Relaxed structures: amorphous C50B26N24 at 3.011 g/cm³

A learned potential made each cell by melting and quenching, and DFT then relaxed it at 0 K.

A cell of the glass, at a fixed density (26 B, 50 C and 24 N atoms), relaxed in r2SCAN+rVV10:
100
Lattice="8.7573 0 0 0 8.7573 0 0 0 8.7573" pbc="T T T"
N 8.617 3.634 0.139
C 7.9 2.289 0.247
B 0.001 6.534 0.24
C 6.348 8.12 0.219
N 3.318 5.743 0.445
C 0.335 8.004 0.456
C 5.465 1.671 0.568
B 1.441 3.488 0.581
C 6.299 4.005 0.555
B 4.329 6.861 0.618
C 4.209 2.506 0.777
C 2.877 0.15 0.856
N 1.56 2.006 1.002
C 7.713 4.259 1.205
C 2.968 1.681 1.348
C 8.001 5.781 1.367
B 5.102 3.656 1.463
C 2.825 5.292 1.619
C 6.379 8.407 1.708
C 8.011 1.918 1.772
N 1.862 4.407 1.828
N 0.409 8.492 1.812
B 6.596 1.142 1.988
C 0.669 1.251 2.031
C 6.927 6.174 2.247
N 4.17 7.045 2.189
B 3.097 8.101 2.209
N 0.415 6.19 2.315
C 7.765 3.281 2.507
C 0.837 7.462 2.594
C 6.776 7.506 2.7
B 5.042 8.138 2.833
C 3.033 1.835 2.887
C 5.4 4.156 2.903
C 3.478 5.832 2.886
B 0.953 4.961 3.017
C 6.177 5.382 3.009
C 5.742 1.702 3.065
C 4.385 0.943 3.326
C 1.489 1.411 3.356
C 6.359 3.035 3.427
C 2.123 7.783 3.388
N 0.03 3.801 3.509
B 3.139 3.319 3.723
C 4.177 4.574 3.669
C 2.634 6.508 4.047
C 6.031 7.616 4.001
B 0.979 2.695 4.14
C 1.665 0.164 4.316
N 1.399 5.693 4.347
B 5.871 6.092 4.336
N 2.153 3.406 4.727
B 0.228 6.695 4.74
C 4.185 0.687 4.776
C 6.952 3.11 4.884
B 8.063 4.307 4.907
C 0.366 8.226 4.888
B 7.89 0.348 5.029
C 4.666 5.252 5.008
N 7.785 5.822 4.978
C 2.829 0.692 5.235
C 7.965 1.878 5.188
C 6.444 8.451 5.219
B 1.67 4.614 5.52
B 3.53 6.252 5.531
C 5.257 0.538 5.63
N 5.959 3.168 5.946
N 0.329 4.071 6.129
B 5.043 4.222 6.118
B 0.319 2.574 6.209
B 7.198 6.16 6.256
C 2.733 1.413 6.379
N 6.633 7.491 6.411
N 2.485 5.54 6.465
N 4.136 7.252 6.598
C 7.734 1.855 6.746
N 1.442 1.718 6.874
C 5.158 1.155 7.005
N 3.835 1.852 7.088
C 6.323 2.295 7.053
B 5.471 7.158 7.146
N 7.094 5.15 7.25
B 1.586 6.419 7.204
N 4.578 4.413 7.513
B 8.497 4.626 7.481
C 3.396 7.848 7.505
N 2.076 7.733 7.563
B 3.148 4.886 7.867
N 0.513 5.862 7.89
C 1.023 1.113 7.973
C 8.283 1.193 8
B 3.711 2.982 8.095
N 2.401 3.677 8.219
B 5.97 5.048 8.189
C 5.255 0.399 8.501
B 7.785 8.557 8.518
C 6.46 2.627 8.629
N 5.647 6.723 8.585
C 1.59 8.608 8.603
C 3.963 8.387 8.73

A cell of the glass, at a fixed density (26 B, 50 C and 24 N atoms), relaxed in r2SCAN+rVV10:
100
Lattice="8.7573 0 0 0 8.7573 0 0 0 8.7573" pbc="T T T"
B 5.317 0.162 0.112
B 1.74 5.861 0.206
C 8.554 8.677 0.185
C 7.48 7.692 0.349
N 3.911 0.192 0.39
B 0.587 2.032 0.497
C 5.857 1.645 0.555
C 8.012 6.327 0.633
B 1.13 7.8 0.611
B 6.434 4.28 0.734
C 1.915 1.217 0.892
N 0.769 3.432 0.945
C 3.036 5.463 0.918
C 3.618 2.997 1.046
C 6.226 7.998 1.037
N 0.629 6.402 1.104
N 8.366 0.984 1.18
B 5.561 6.61 1.229
C 7.053 5.567 1.385
B 6.941 1.003 1.487
C 4.972 2.479 1.497
N 1.716 0.01 1.727
N 5.763 3.603 1.734
C 2.537 2.208 1.825
C 3.074 4.217 1.789
C 3.265 6.34 2.027
C 1.711 3.503 2.057
B 0.323 0.277 2.436
C 4.496 6.754 2.376
C 6.473 8.681 2.507
C 7.36 5.005 2.606
B 0.663 6.355 2.684
C 2.726 0.05 2.872
N 4.645 1.784 2.88
N 8.548 7.641 2.91
C 3.122 1.513 3.062
B 6.271 3.961 3.074
C 2.192 6.442 3.139
B 5.269 0.47 3.215
C 0.778 3.709 3.229
B 3.791 4.777 3.172
B 8.462 2.549 3.341
C 8.693 5.067 3.265
C 7.286 7.717 3.306
B 4.006 7.833 3.386
N 0.215 1.217 3.548
N 7.083 2.809 3.629
N 4.952 4.236 3.934
C 2.492 7.734 3.863
N 2.813 5.39 4.008
B 4.54 2.768 4.271
C 6.697 6.987 4.437
N 4.851 8.623 4.495
C 3.2 1.975 4.563
C 1.115 3.43 4.67
C 8.283 5.093 4.692
B 8.635 0.764 4.839
B 6.738 2.328 4.888
C 7.228 5.842 5.142
C 5.674 7.643 5.152
C 2.044 2.544 5.287
C 1.937 7.753 5.277
B 3.824 0.644 5.448
C 0.114 4.035 5.42
B 2.838 5.484 5.411
N 0.561 8.422 5.448
B 5.146 4.386 5.52
N 7.478 1.339 5.562
N 5.516 2.865 5.55
N 1.847 6.422 5.834
N 2.807 8.517 6.125
N 3.779 4.638 6.2
C 6.465 5.25 6.301
N 4.712 0.944 6.616
C 1.883 2.256 6.637
C 5.597 7.529 6.574
C 8.364 3.546 6.657
C 8.746 8.211 6.651
B 5.326 2.167 6.82
B 7.462 1.48 7.033
N 8.519 6.944 7.028
C 7.237 4.215 7.071
B 1.138 6.275 7.079
C 5.285 8.661 7.291
B 0.479 2.307 7.398
C 6.13 6.338 7.355
B 2.621 8.334 7.543
C 8.491 0.512 7.577
C 2.927 2.058 7.626
C 3.653 4.426 7.59
N 1.279 5.029 7.847
C 6.301 2.308 8.018
C 7.518 6.72 7.997
N 6.665 3.716 8.22
N 1.933 7.292 8.198
C 3.484 3.161 8.254
B 0.771 3.856 8.381
C 2.884 0.842 8.525
C 3.983 5.443 8.53
C 5.14 6.129 8.518

A cell of the glass, at a fixed density (26 B, 50 C and 24 N atoms), relaxed in r2SCAN+rVV10:
100
Lattice="8.7573 0 0 0 8.7573 0 0 0 8.7573" pbc="T T T"
N 4.27 0.478 0.056
C 1.715 4.495 0.262
N 7.924 7.325 0.323
N 6.32 5.326 0.54
B 1.76 0.259 0.586
B 0.573 6.594 0.602
N 6.509 0.502 0.656
C 7.797 3.321 0.998
C 1.449 3.398 1.114
B 5.324 1.144 1.168
B 7.014 8.122 1.233
C 3.855 6.879 1.299
B 3.788 8.461 1.308
N 5.369 2.547 1.444
B 7.399 4.736 1.367
C 0.254 2.991 1.614
C 2.496 2.807 1.806
B 5.334 6.242 1.75
N 2.047 0.239 1.998
N 1.352 6.46 1.993
B 6.654 2.908 2.083
N 4.568 0.471 2.339
C 3.454 3.643 2.255
C 2.886 6.263 2.336
N 6.28 7.373 2.295
N 7.917 5.459 2.513
C 4.606 2.864 2.609
C 3.592 4.962 2.56
C 2.455 1.555 2.655
B 1.149 7.815 2.73
C 0.115 2.249 2.795
B 0.507 5.574 2.873
C 7.551 2.015 3.026
C 4.981 5.222 3.025
C 3.992 1.552 3.148
C 5.621 3.847 3.217
B 7.367 6.746 3.181
B 5.318 8.281 3.2
N 8.546 7.9 3.292
C 1.3 1.912 3.657
C 2.923 6.957 3.694
C 4.277 7.406 4.109
C 7.282 1.222 4.204
N 1.138 5.481 4.153
C 6.007 0.395 4.324
C 5.072 6.047 4.337
C 8.398 0.136 4.355
N 1.786 3.006 4.379
B 1.987 4.381 4.516
C 1.803 6.681 4.471
C 0.941 0.775 4.566
B 4.63 1.673 4.64
C 6.033 3.669 4.593
C 6.534 6.533 4.628
C 7.191 4.261 5.189
N 5.451 2.725 5.286
C 6.54 7.87 5.273
C 1.739 0.06 5.387
N 3.128 4.368 5.416
C 7.655 1.943 5.477
C 7.34 5.608 5.456
C 4.155 8.03 5.525
C 3.088 0.351 5.596
N 3.451 1.581 5.552
B 4.196 5.367 5.649
B 2.548 2.879 5.66
C 8.078 3.279 5.708
C 7.853 8.379 5.691
C 1.398 7.44 5.777
C 5.491 8.672 5.787
C 3.803 6.784 6.343
C 7.555 0.923 6.512
C 8.193 6.044 6.471
C 8.709 7.446 6.469
C 0.337 3.678 6.587
C 2.422 7.035 6.734
N 1.456 2.839 6.763
C 5.964 0.827 6.859
B 5.494 2.363 6.895
N 4.933 5.03 7.234
B 0.179 5.018 7.281
B 1.076 1.753 7.567
N 4.108 2.663 7.567
C 4.545 6.44 7.624
N 6.472 3.146 7.744
C 8.404 1.132 7.752
B 3.909 4.04 7.853
C 2.362 7.174 8.028
N 5.696 7.244 7.966
B 8.72 8.217 7.974
B 5.992 4.428 8.088
B 5.661 0.015 8.176
B 3.491 1.569 8.254
N 2.103 1.287 8.437
B 7.539 2.476 8.466
N 0.661 5.325 8.618
B 6.749 6.558 8.574
C 3.008 4.884 8.689
C 3.422 6.354 8.691
N 1.296 7.779 8.701
